Relaxed structures from a DFT study of the reaction O-SiHMe2* + H → O-SiHMe(CH2)* + H2 (hydrogen abstraction by a radical; following O-H* + SiH2Me2 → O-SiHMe2* + H2; the grafted Si is bonded to one O of the surface) on α-cristobalite SiO2(101) with 4.9 single silanols per nm²

They can include metastable forms, forms that only their symmetry keeps from distorting, and reference structures, such as a clean host or a free molecule. Many lattices were held, and may come from another functional. Learned potentials proposed many of the starting structures, and made any amorphous part.

A slab (2 C, 23 H, 64 O and 33 Si atoms, net moment 1 μB), relaxed in r2SCAN+rVV10 with the first 40 atoms held:
122
Lattice="12.8567 0 0 -2.0524 12.6918 0 0 0 25" pbc="T T F"
H 7.08 2.814 6
H 3.353 5.987 6
H -0.375 9.16 6
H 8.755 12.333 6
H 1.73 0.184 6.474
H 10.859 3.357 6.474
H 7.132 6.53 6.474
H 3.405 9.703 6.474
O 5.86 1.102 7.332
O 2.133 4.275 7.332
O 11.262 7.448 7.332
O 7.535 10.621 7.332
Si 6.589 2.542 7.355
Si 2.862 5.715 7.355
Si -0.866 8.888 7.355
Si 8.264 12.061 7.355
Si 2.254 0.294 7.843
O 9.266 0.518 7.774
Si 11.383 3.467 7.843
O 5.539 3.691 7.774
Si 7.656 6.64 7.843
O 1.812 6.864 7.774
Si 3.929 9.813 7.843
O 10.942 10.037 7.774
O 0 2.816 7.898
O 9.129 5.989 7.898
O 5.402 9.162 7.898
O 1.675 12.335 7.898
Si 5.232 0.017 8.345
O 2.383 1.84 8.29
Si 1.505 3.19 8.345
O 11.512 5.013 8.29
Si 10.634 6.363 8.345
O 7.785 8.186 8.29
Si 6.907 9.536 8.345
O 4.058 11.358 8.29
O 7.806 2.577 8.414
O 4.078 5.75 8.414
O 0.351 8.923 8.414
O 9.48 12.096 8.414
Si 10.775 11.238 8.849
Si 9.109 1.72 8.853
O 10.41 2.677 8.865
Si 5.379 4.893 8.855
O 6.682 5.848 8.865
Si 1.65 8.066 8.854
O 2.954 9.02 8.867
O -0.773 12.187 8.868
O 5.25 0.62 9.845
O 1.535 3.832 9.824
O 10.671 7.012 9.819
O 6.932 10.178 9.823
O 10.523 10.664 10.336
O 8.937 1.152 10.354
O 5.191 4.331 10.359
O 1.446 7.497 10.354
O 0.133 2.118 11.233
O 9.213 5.329 11.204
O 5.469 8.514 11.228
Si 4.617 0.387 11.311
Si 0.878 3.557 11.266
Si 9.994 6.748 11.253
Si 6.264 9.929 11.266
O 1.751 11.677 11.317
O 3.614 1.612 11.643
O -0.167 4.741 11.609
O 8.967 7.944 11.591
O 5.254 11.139 11.608
Si 9.422 1.368 11.887
Si 5.677 4.542 11.893
Si 1.922 7.682 11.891
Si 11.044 10.829 11.857
O -0.347 10.171 11.989
O 10.894 0.755 12.131
O 7.15 3.933 12.131
O 3.401 7.079 12.109
O 9.537 2.935 12.266
O 5.788 6.109 12.278
O 2.022 9.237 12.321
O -1.659 12.383 12.276
O 5.78 0.396 12.435
Si 12.449 1.092 12.377
O 2.04 3.601 12.39
Si 8.698 4.309 12.362
O 11.152 6.754 12.384
Si 4.94 7.48 12.366
O 7.426 9.927 12.39
Si 1.161 10.606 12.379
Si -0.394 5.877 12.743
Si 8.738 9.056 12.749
O 8.366 0.599 12.83
Si 3.367 2.754 12.766
O 4.634 3.755 12.848
O 0.883 6.868 12.832
O 10.014 10.05 12.835
Si 5.077 12.251 12.782
O -0.167 1.781 13.835
O 8.926 5.026 13.811
O 5.112 8.189 13.826
O 1.249 11.26 13.849
H 0.742 1.743 14.169
O 2.995 2.079 14.201
H 9.829 4.971 14.16
O -0.75 5.171 14.168
H 6.01 8.199 14.189
O 8.408 8.321 14.162
H 4.786 10.591 14.242
O 4.957 11.541 14.229
H -0.373 4.3 14.338
H 8.707 7.407 14.263
H 3.521 1.332 14.505
H 2.892 6.539 14.939
H -0.168 8.65 14.858
H -1.339 9.959 15.074
H 2.902 9.179 15.441
Si 0.999 10.748 15.411
C -0.406 9.536 15.457
C 2.561 10.005 16.076
H 3.362 10.747 16.133
H 0.657 11.988 16.159
H -0.586 9.2 16.483
H 2.4 9.604 17.081

A slab (2 C, 23 H, 64 O and 33 Si atoms, net moment 1 μB), relaxed in r2SCAN+rVV10 with the first 40 atoms held:
122
Lattice="12.8567 0 0 -2.0524 12.6918 0 0 0 25" pbc="T T F"
H 7.08 2.814 6
H 3.353 5.987 6
H -0.375 9.16 6
H 8.755 12.333 6
H 1.73 0.184 6.474
H 10.859 3.357 6.474
H 7.132 6.53 6.474
H 3.405 9.703 6.474
O 5.86 1.102 7.332
O 2.133 4.275 7.332
O 11.262 7.448 7.332
O 7.535 10.621 7.332
Si 6.589 2.542 7.355
Si 2.862 5.715 7.355
Si -0.866 8.888 7.355
Si 8.264 12.061 7.355
Si 2.254 0.294 7.843
O 9.266 0.518 7.774
Si 11.383 3.467 7.843
O 5.539 3.691 7.774
Si 7.656 6.64 7.843
O 1.812 6.864 7.774
Si 3.929 9.813 7.843
O 10.942 10.037 7.774
O 0 2.816 7.898
O 9.129 5.989 7.898
O 5.402 9.162 7.898
O 1.675 12.335 7.898
Si 5.232 0.017 8.345
O 2.383 1.84 8.29
Si 1.505 3.19 8.345
O 11.512 5.013 8.29
Si 10.634 6.363 8.345
O 7.785 8.186 8.29
Si 6.907 9.536 8.345
O 4.058 11.358 8.29
O 7.806 2.577 8.414
O 4.078 5.75 8.414
O 0.351 8.923 8.414
O 9.48 12.096 8.414
Si 10.774 11.238 8.848
Si 9.109 1.72 8.854
O 10.41 2.677 8.865
Si 5.379 4.894 8.855
O 6.682 5.848 8.866
Si 1.65 8.065 8.853
O 2.953 9.02 8.867
O -0.772 12.186 8.869
O 5.253 0.619 9.845
O 1.533 3.83 9.825
O 10.674 7.012 9.819
O 6.93 10.177 9.824
O 10.513 10.664 10.333
O 8.935 1.155 10.356
O 5.194 4.332 10.36
O 1.448 7.489 10.35
O 0.138 2.112 11.235
O 9.223 5.321 11.201
O 5.473 8.512 11.232
Si 4.622 0.388 11.313
Si 0.879 3.552 11.268
Si 10 6.742 11.252
Si 6.267 9.926 11.269
O 1.757 11.679 11.327
O 3.62 1.615 11.64
O -0.169 4.732 11.617
O 8.967 7.933 11.591
O 5.258 11.135 11.619
Si 9.423 1.365 11.889
Si 5.681 4.543 11.893
Si 1.926 7.675 11.886
Si 11.045 10.824 11.851
O -0.344 10.169 11.961
O 10.896 0.75 12.127
O 7.155 3.931 12.128
O 3.405 7.073 12.108
O 9.541 2.931 12.275
O 5.794 6.108 12.282
O 2.026 9.232 12.308
O -1.658 12.376 12.278
O 5.786 0.4 12.435
Si 12.451 1.085 12.377
O 2.043 3.598 12.391
Si 8.703 4.306 12.361
O 11.157 6.753 12.383
Si 4.942 7.477 12.368
O 7.432 9.92 12.391
Si 1.16 10.597 12.373
Si -0.389 5.875 12.746
Si 8.744 9.047 12.747
O 8.371 0.594 12.835
Si 3.372 2.754 12.764
O 4.638 3.757 12.848
O 0.893 6.857 12.83
O 10.022 10.039 12.833
Si 5.079 12.251 12.788
O -0.169 1.775 13.835
O 8.927 5.031 13.808
O 5.107 8.184 13.83
O 1.233 11.231 13.856
H 0.738 1.731 14.175
O 3.007 2.074 14.2
H 9.828 4.976 14.161
O -0.746 5.178 14.175
H 6.004 8.201 14.193
O 8.425 8.312 14.164
O 4.947 11.547 14.238
H -0.377 4.302 14.343
H 8.696 7.388 14.25
H 4.778 10.598 14.254
H 3.536 1.324 14.49
H -1.363 9.45 14.946
C -0.331 9.258 15.231
H -0.103 8.21 15.414
H 2.931 9.136 15.442
Si 0.939 10.581 15.363
C 2.516 9.926 16.076
H 3.265 10.717 16.173
H 0.419 11.725 16.158
H 2.341 9.5 17.069
H -0.938 9.53 17.982
H -0.869 9.526 18.724

A slab (2 C, 21 H, 64 O and 33 Si atoms, net moment 1 μB), relaxed in r2SCAN+rVV10 with the first 40 atoms held:
120
Lattice="12.8567 0 0 -2.0524 12.6918 0 0 0 25" pbc="T T F"
H 7.08 2.814 6
H 3.353 5.987 6
H -0.375 9.16 6
H 8.755 12.333 6
H 1.73 0.184 6.474
H 10.859 3.357 6.474
H 7.132 6.53 6.474
H 3.405 9.703 6.474
O 5.86 1.102 7.332
O 2.133 4.275 7.332
O 11.262 7.448 7.332
O 7.535 10.621 7.332
Si 6.589 2.542 7.355
Si 2.862 5.715 7.355
Si -0.866 8.888 7.355
Si 8.264 12.061 7.355
Si 2.254 0.294 7.843
O 9.266 0.518 7.774
Si 11.383 3.467 7.843
O 5.539 3.691 7.774
Si 7.656 6.64 7.843
O 1.812 6.864 7.774
Si 3.929 9.813 7.843
O 10.942 10.037 7.774
O 0 2.816 7.898
O 9.129 5.989 7.898
O 5.402 9.162 7.898
O 1.675 12.335 7.898
Si 5.232 0.017 8.345
O 2.383 1.84 8.29
Si 1.505 3.19 8.345
O 11.512 5.013 8.29
Si 10.634 6.363 8.345
O 7.785 8.186 8.29
Si 6.907 9.536 8.345
O 4.058 11.358 8.29
O 7.806 2.577 8.414
O 4.078 5.75 8.414
O 0.351 8.923 8.414
O 9.48 12.096 8.414
Si 10.775 11.238 8.848
Si 9.108 1.72 8.853
O 10.41 2.677 8.865
Si 5.379 4.894 8.855
O 6.682 5.848 8.865
Si 1.65 8.065 8.854
O 2.954 9.02 8.868
O -0.772 12.187 8.869
O 5.253 0.622 9.844
O 1.533 3.832 9.824
O 10.675 7.013 9.818
O 6.931 10.177 9.824
O 10.516 10.664 10.334
O 8.935 1.154 10.356
O 5.193 4.331 10.36
O 1.448 7.489 10.351
O 0.136 2.116 11.234
O 9.223 5.325 11.202
O 5.473 8.512 11.232
Si 4.622 0.388 11.311
Si 0.879 3.556 11.267
Si 10 6.745 11.252
Si 6.266 9.927 11.268
O 1.757 11.678 11.316
O 3.618 1.613 11.643
O -0.167 4.738 11.615
O 8.969 7.938 11.589
O 5.257 11.136 11.615
Si 9.423 1.367 11.887
Si 5.681 4.542 11.892
Si 1.925 7.677 11.888
Si 11.045 10.828 11.852
O -0.343 10.173 11.969
O 10.896 0.753 12.128
O 7.155 3.933 12.126
O 3.405 7.075 12.11
O 9.541 2.933 12.271
O 5.793 6.107 12.281
O 2.028 9.235 12.305
O -1.659 12.38 12.277
O 5.784 0.398 12.434
Si 12.45 1.09 12.376
O 2.045 3.601 12.388
Si 8.703 4.308 12.36
O 11.157 6.756 12.384
Si 4.942 7.478 12.368
O 7.432 9.925 12.389
Si 1.164 10.601 12.369
Si -0.389 5.879 12.747
Si 8.743 9.05 12.746
O 8.37 0.597 12.833
Si 3.371 2.755 12.764
O 4.639 3.755 12.848
O 0.891 6.863 12.833
O 10.022 10.042 12.834
Si 5.079 12.251 12.785
O -0.168 1.781 13.834
O 8.926 5.031 13.808
O 5.11 8.185 13.83
O 1.25 11.247 13.845
H 0.74 1.744 14.17
O 3.001 2.08 14.201
H 9.828 4.978 14.159
O -0.749 5.174 14.172
H 8.692 7.39 14.246
H 6.009 8.204 14.19
O 8.419 8.313 14.161
H 4.781 10.597 14.249
O 4.954 11.545 14.235
H -0.388 4.294 14.332
H 3.53 1.334 14.501
H -1.313 9.533 14.894
C -0.326 9.364 15.319
H 2.944 9.143 15.434
Si 0.989 10.646 15.375
H -0.179 8.366 15.725
C 2.56 9.952 16.065
H 3.331 10.721 16.147
H 0.547 11.835 16.152
H 2.386 9.541 17.064

A slab (2 C, 21 H, 64 O and 33 Si atoms, net moment 1 μB), relaxed in r2SCAN+rVV10 with the first 40 atoms held:
120
Lattice="12.8567 0 0 -2.0524 12.6918 0 0 0 25" pbc="T T F"
H 7.08 2.814 6
H 3.353 5.987 6
H -0.375 9.16 6
H 8.755 12.333 6
H 1.73 0.184 6.474
H 10.859 3.357 6.474
H 7.132 6.53 6.474
H 3.405 9.703 6.474
O 5.86 1.102 7.332
O 2.133 4.275 7.332
O 11.262 7.448 7.332
O 7.535 10.621 7.332
Si 6.589 2.542 7.355
Si 2.862 5.715 7.355
Si -0.866 8.888 7.355
Si 8.264 12.061 7.355
Si 2.254 0.294 7.843
O 9.266 0.518 7.774
Si 11.383 3.467 7.843
O 5.539 3.691 7.774
Si 7.656 6.64 7.843
O 1.812 6.864 7.774
Si 3.929 9.813 7.843
O 10.942 10.037 7.774
O 0 2.816 7.898
O 9.129 5.989 7.898
O 5.402 9.162 7.898
O 1.675 12.335 7.898
Si 5.232 0.017 8.345
O 2.383 1.84 8.29
Si 1.505 3.19 8.345
O 11.512 5.013 8.29
Si 10.634 6.363 8.345
O 7.785 8.186 8.29
Si 6.907 9.536 8.345
O 4.058 11.358 8.29
O 7.806 2.577 8.414
O 4.078 5.75 8.414
O 0.351 8.923 8.414
O 9.48 12.096 8.414
Si 10.774 11.238 8.848
Si 9.108 1.719 8.854
O 10.409 2.676 8.865
Si 5.379 4.894 8.854
O 6.682 5.848 8.866
Si 1.651 8.066 8.854
O 2.955 9.02 8.867
O -0.773 12.187 8.869
O 5.256 0.637 9.839
O 1.531 3.82 9.83
O 10.67 7.009 9.82
O 6.933 10.178 9.822
O 10.514 10.658 10.333
O 8.93 1.148 10.354
O 5.191 4.331 10.358
O 1.455 7.494 10.355
O 0.112 2.115 11.244
O 9.226 5.311 11.205
O 5.478 8.5 11.223
O 1.751 11.664 11.246
Si 4.61 0.379 11.296
Si 0.873 3.547 11.273
Si 9.996 6.736 11.254
Si 6.264 9.92 11.262
O 3.602 1.596 11.646
O -0.16 4.742 11.616
O 8.96 7.925 11.594
O 5.246 11.121 11.604
Si 9.406 1.35 11.891
Si 5.676 4.537 11.891
Si 1.926 7.689 11.894
Si 11.038 10.817 11.852
O -0.348 10.168 11.972
O 10.879 0.735 12.136
O 7.151 3.929 12.127
O 3.404 7.09 12.129
O 9.527 2.915 12.28
O 5.784 6.1 12.288
O 2.024 9.247 12.308
Si 1.163 10.616 12.333
O -1.672 12.371 12.275
O 5.763 0.375 12.429
Si 12.433 1.078 12.38
O 2.032 3.574 12.401
Si 8.7 4.297 12.364
O 11.154 6.752 12.384
Si 4.947 7.479 12.371
O 7.429 9.925 12.385
Si -0.389 5.881 12.747
Si 8.734 9.044 12.746
O 8.348 0.576 12.829
Si 3.368 2.739 12.77
O 4.634 3.743 12.839
O 0.886 6.875 12.834
O 10.018 10.028 12.834
Si 5.056 12.228 12.78
O -0.184 1.751 13.846
O 8.925 5.02 13.811
O 5.147 8.198 13.825
O 1.264 11.332 13.767
H 0.723 1.711 14.183
O 3.017 2.081 14.218
H 9.827 4.967 14.161
O -0.748 5.18 14.173
H 6.052 8.19 14.17
O 8.383 8.311 14.158
H 4.873 10.54 14.22
O 4.902 11.504 14.219
H 8.686 7.399 14.264
H -0.358 4.317 14.355
H 3.625 1.434 14.591
H -1.474 11.596 15.041
H 1.201 8.63 15.403
Si 1.045 11.091 15.383
H 2.797 9.367 15.613
C -0.742 11.241 15.762
C 1.741 9.448 15.89
H 1.799 12.201 16.036
H -1.161 10.983 16.731
H 1.662 9.306 16.971

A slab (2 C, 21 H, 64 O and 33 Si atoms, net moment 1 μB), relaxed in r2SCAN+rVV10 with the first 40 atoms held:
120
Lattice="12.8567 0 0 -2.0524 12.6918 0 0 0 25" pbc="T T F"
H 7.08 2.814 6
H 3.353 5.987 6
H -0.375 9.16 6
H 8.755 12.333 6
H 1.73 0.184 6.474
H 10.859 3.357 6.474
H 7.132 6.53 6.474
H 3.405 9.703 6.474
O 5.86 1.102 7.332
O 2.133 4.275 7.332
O 11.262 7.448 7.332
O 7.535 10.621 7.332
Si 6.589 2.542 7.355
Si 2.862 5.715 7.355
Si -0.866 8.888 7.355
Si 8.264 12.061 7.355
Si 2.254 0.294 7.843
O 9.266 0.518 7.774
Si 11.383 3.467 7.843
O 5.539 3.691 7.774
Si 7.656 6.64 7.843
O 1.812 6.864 7.774
Si 3.929 9.813 7.843
O 10.942 10.037 7.774
O 0 2.816 7.898
O 9.129 5.989 7.898
O 5.402 9.162 7.898
O 1.675 12.335 7.898
Si 5.232 0.017 8.345
O 2.383 1.84 8.29
Si 1.505 3.19 8.345
O 11.512 5.013 8.29
Si 10.634 6.363 8.345
O 7.785 8.186 8.29
Si 6.907 9.536 8.345
O 4.058 11.358 8.29
O 7.806 2.577 8.414
O 4.078 5.75 8.414
O 0.351 8.923 8.414
O 9.48 12.096 8.414
Si 10.774 11.238 8.848
Si 9.108 1.72 8.855
O 10.409 2.677 8.865
Si 5.379 4.894 8.854
O 6.682 5.848 8.866
Si 1.65 8.065 8.854
O 2.954 9.02 8.867
O -0.773 12.187 8.869
O 5.256 0.633 9.839
O 1.53 3.823 9.829
O 10.671 7.012 9.819
O 6.929 10.176 9.824
O 10.515 10.657 10.331
O 8.936 1.153 10.357
O 5.191 4.334 10.359
O 1.453 7.49 10.352
O 0.111 2.124 11.245
O 9.218 5.319 11.2
Si 9.99 6.743 11.25
O 5.462 8.513 11.229
Si 4.608 0.392 11.297
Si 0.869 3.556 11.271
Si 6.258 9.927 11.265
O 1.737 11.684 11.268
O 3.607 1.618 11.632
O -0.164 4.751 11.614
O 8.954 7.932 11.584
O 5.249 11.135 11.609
Si 9.408 1.362 11.895
Si 5.673 4.547 11.893
Si 1.92 7.694 11.891
Si 11.035 10.822 11.852
O -0.353 10.17 11.981
O 10.88 0.749 12.149
O 7.146 3.938 12.133
O 3.395 7.089 12.132
O 9.526 2.928 12.278
O 5.781 6.111 12.284
O 2.026 9.257 12.286
Si 1.157 10.62 12.343
O -1.672 12.378 12.266
O 5.761 0.39 12.43
Si 12.437 1.086 12.382
O 2.028 3.588 12.4
Si 8.696 4.307 12.363
O 11.145 6.758 12.384
Si 4.937 7.485 12.373
O 7.42 9.922 12.391
Si -0.395 5.891 12.745
Si 8.731 9.044 12.743
O 8.346 0.592 12.832
Si 3.365 2.752 12.763
O 4.628 3.759 12.844
O 0.876 6.887 12.832
O 10.011 10.034 12.829
Si 5.055 12.244 12.784
O -0.165 1.756 13.848
O 8.923 5.036 13.807
O 5.127 8.196 13.832
O 1.25 11.31 13.795
H 0.755 1.747 14.154
O 3.011 2.072 14.201
H 9.826 4.984 14.156
O -0.754 5.186 14.171
H 8.678 7.379 14.236
H 6.03 8.198 14.181
O 8.405 8.303 14.155
H 4.841 10.569 14.238
O 4.904 11.531 14.227
H -0.367 4.321 14.349
H 3.591 1.375 14.528
H -1.384 10.112 15.137
H 2.692 8.954 15.382
Si 0.956 10.88 15.369
H -1.315 11.854 15.423
C 1.685 9.227 15.689
C -0.867 10.895 15.701
H 1.14 8.429 16.188
H 1.635 11.94 16.163
H -1.068 10.729 16.764

A slab (2 C, 21 H, 64 O and 33 Si atoms, net moment 1 μB), relaxed in r2SCAN+rVV10 with the first 40 atoms held:
120
Lattice="12.8567 0 0 -2.0524 12.6918 0 0 0 25" pbc="T T F"
H 7.08 2.814 6
H 3.353 5.987 6
H -0.375 9.16 6
H 8.755 12.333 6
H 1.73 0.184 6.474
H 10.859 3.357 6.474
H 7.132 6.53 6.474
H 3.405 9.703 6.474
O 5.86 1.102 7.332
O 2.133 4.275 7.332
O 11.262 7.448 7.332
O 7.535 10.621 7.332
Si 6.589 2.542 7.355
Si 2.862 5.715 7.355
Si -0.866 8.888 7.355
Si 8.264 12.061 7.355
Si 2.254 0.294 7.843
O 9.266 0.518 7.774
Si 11.383 3.467 7.843
O 5.539 3.691 7.774
Si 7.656 6.64 7.843
O 1.812 6.864 7.774
Si 3.929 9.813 7.843
O 10.942 10.037 7.774
O 0 2.816 7.898
O 9.129 5.989 7.898
O 5.402 9.162 7.898
O 1.675 12.335 7.898
Si 5.232 0.017 8.345
O 2.383 1.84 8.29
Si 1.505 3.19 8.345
O 11.512 5.013 8.29
Si 10.634 6.363 8.345
O 7.785 8.186 8.29
Si 6.907 9.536 8.345
O 4.058 11.358 8.29
O 7.806 2.577 8.414
O 4.078 5.75 8.414
O 0.351 8.923 8.414
O 9.48 12.096 8.414
Si 10.775 11.238 8.849
Si 9.108 1.72 8.853
O 10.41 2.677 8.865
Si 5.379 4.894 8.854
O 6.682 5.848 8.866
Si 1.65 8.065 8.854
O 2.954 9.02 8.867
O -0.773 12.187 8.868
O 5.251 0.624 9.844
O 1.533 3.83 9.824
O 10.673 7.013 9.819
O 6.928 10.175 9.825
O 10.522 10.665 10.336
O 8.933 1.154 10.355
O 5.192 4.331 10.359
O 1.447 7.494 10.353
O 0.13 2.116 11.235
O 9.218 5.324 11.201
O 5.464 8.513 11.234
Si 4.616 0.387 11.308
Si 0.874 3.555 11.266
Si 9.993 6.745 11.25
Si 6.261 9.926 11.268
O 1.754 11.674 11.306
O 3.611 1.61 11.644
O -0.171 4.739 11.607
O 8.96 7.937 11.586
O 5.252 11.137 11.613
Si 9.418 1.367 11.888
Si 5.677 4.544 11.892
Si 1.919 7.678 11.892
Si 11.04 10.828 11.858
O -0.348 10.173 11.987
O 10.89 0.753 12.131
O 7.151 3.935 12.13
O 3.398 7.076 12.116
O 9.536 2.933 12.272
O 5.786 6.109 12.282
O 2.02 9.234 12.316
O -1.665 12.381 12.281
O 5.777 0.395 12.434
Si 12.445 1.09 12.378
O 2.038 3.599 12.389
Si 8.699 4.309 12.361
O 11.15 6.757 12.383
Si 4.935 7.479 12.371
O 7.425 9.923 12.392
Si 1.163 10.605 12.368
Si -0.398 5.875 12.743
Si 8.736 9.048 12.746
O 8.363 0.598 12.832
Si 3.366 2.755 12.763
O 4.633 3.756 12.845
O 0.88 6.864 12.832
O 10.015 10.038 12.832
Si 5.073 12.251 12.784
O -0.174 1.783 13.835
O 8.926 5.034 13.807
O 5.106 8.186 13.833
O 1.257 11.266 13.835
H 0.732 1.74 14.175
O 2.999 2.085 14.203
H 9.829 4.98 14.156
O -0.764 5.165 14.163
H 8.676 7.378 14.234
H 6.006 8.207 14.188
O 8.41 8.304 14.157
H 4.776 10.597 14.25
O 4.947 11.546 14.234
H -0.395 4.288 14.327
H 3.542 1.353 14.513
H -0.79 9.078 14.544
C -0.4 9.572 15.43
Si 0.946 10.815 15.399
H 2.894 9.32 15.636
H 0.519 12.068 16.082
C 2.502 10.181 16.187
H 3.271 10.958 16.21
H -0.861 9.244 16.359
H 2.309 9.857 17.214

A slab (2 C, 21 H, 64 O and 33 Si atoms, net moment 1 μB), relaxed in r2SCAN+rVV10 with the first 40 atoms held:
120
Lattice="12.8567 0 0 -2.0524 12.6918 0 0 0 25" pbc="T T F"
H 7.08 2.814 6
H 3.353 5.987 6
H -0.375 9.16 6
H 8.755 12.333 6
H 1.73 0.184 6.474
H 10.859 3.357 6.474
H 7.132 6.53 6.474
H 3.405 9.703 6.474
O 5.86 1.102 7.332
O 2.133 4.275 7.332
O 11.262 7.448 7.332
O 7.535 10.621 7.332
Si 6.589 2.542 7.355
Si 2.862 5.715 7.355
Si -0.866 8.888 7.355
Si 8.264 12.061 7.355
Si 2.254 0.294 7.843
O 9.266 0.518 7.774
Si 11.383 3.467 7.843
O 5.539 3.691 7.774
Si 7.656 6.64 7.843
O 1.812 6.864 7.774
Si 3.929 9.813 7.843
O 10.942 10.037 7.774
O 0 2.816 7.898
O 9.129 5.989 7.898
O 5.402 9.162 7.898
O 1.675 12.335 7.898
Si 5.232 0.017 8.345
O 2.383 1.84 8.29
Si 1.505 3.19 8.345
O 11.512 5.013 8.29
Si 10.634 6.363 8.345
O 7.785 8.186 8.29
Si 6.907 9.536 8.345
O 4.058 11.358 8.29
O 7.806 2.577 8.414
O 4.078 5.75 8.414
O 0.351 8.923 8.414
O 9.48 12.096 8.414
Si 10.774 11.238 8.848
Si 9.108 1.72 8.854
O 10.41 2.677 8.865
Si 5.379 4.894 8.855
O 6.682 5.848 8.866
Si 1.65 8.065 8.853
O 2.954 9.02 8.868
O -0.772 12.186 8.869
O 5.254 0.621 9.845
O 1.532 3.831 9.824
O 10.675 7.013 9.818
O 6.929 10.177 9.824
O 10.515 10.665 10.335
O 8.935 1.155 10.356
O 5.193 4.331 10.359
O 1.448 7.489 10.351
O 0.138 2.114 11.235
O 9.222 5.323 11.201
O 5.471 8.513 11.233
Si 4.623 0.388 11.311
Si 0.879 3.554 11.268
Si 9.999 6.744 11.251
Si 6.266 9.927 11.269
O 1.758 11.679 11.32
O 3.619 1.614 11.64
O -0.169 4.735 11.617
O 8.967 7.936 11.589
O 5.257 11.136 11.618
Si 9.424 1.367 11.888
Si 5.681 4.542 11.892
Si 1.925 7.677 11.887
Si 11.045 10.826 11.852
O -0.343 10.172 11.965
O 10.896 0.752 12.128
O 7.155 3.932 12.127
O 3.404 7.074 12.109
O 9.541 2.933 12.272
O 5.793 6.107 12.28
O 2.027 9.234 12.306
O -1.659 12.378 12.279
O 5.785 0.399 12.435
Si 12.451 1.088 12.377
O 2.045 3.6 12.389
Si 8.703 4.307 12.36
O 11.157 6.755 12.383
Si 4.942 7.477 12.368
O 7.432 9.922 12.391
Si 1.162 10.6 12.37
Si -0.39 5.877 12.746
Si 8.743 9.048 12.747
O 8.371 0.597 12.833
Si 3.372 2.754 12.763
O 4.638 3.756 12.847
O 0.892 6.86 12.831
O 10.021 10.04 12.834
Si 5.079 12.252 12.787
O -0.169 1.778 13.836
O 8.926 5.033 13.807
O 5.108 8.182 13.831
O 1.246 11.242 13.85
H 0.738 1.736 14.174
O 3.006 2.074 14.199
H 9.827 4.979 14.16
O -0.749 5.178 14.174
H 8.689 7.385 14.243
H 6.006 8.206 14.19
O 8.422 8.31 14.161
O 4.956 11.55 14.238
H -0.381 4.302 14.342
H 4.77 10.604 14.256
H 3.531 1.321 14.488
H -1.34 9.467 14.933
C -0.312 9.276 15.233
H -0.094 8.233 15.449
H 2.958 9.145 15.426
Si 0.964 10.594 15.359
C 2.544 9.934 16.063
H 3.292 10.724 16.162
H 0.46 11.742 16.157
H 2.372 9.504 17.054
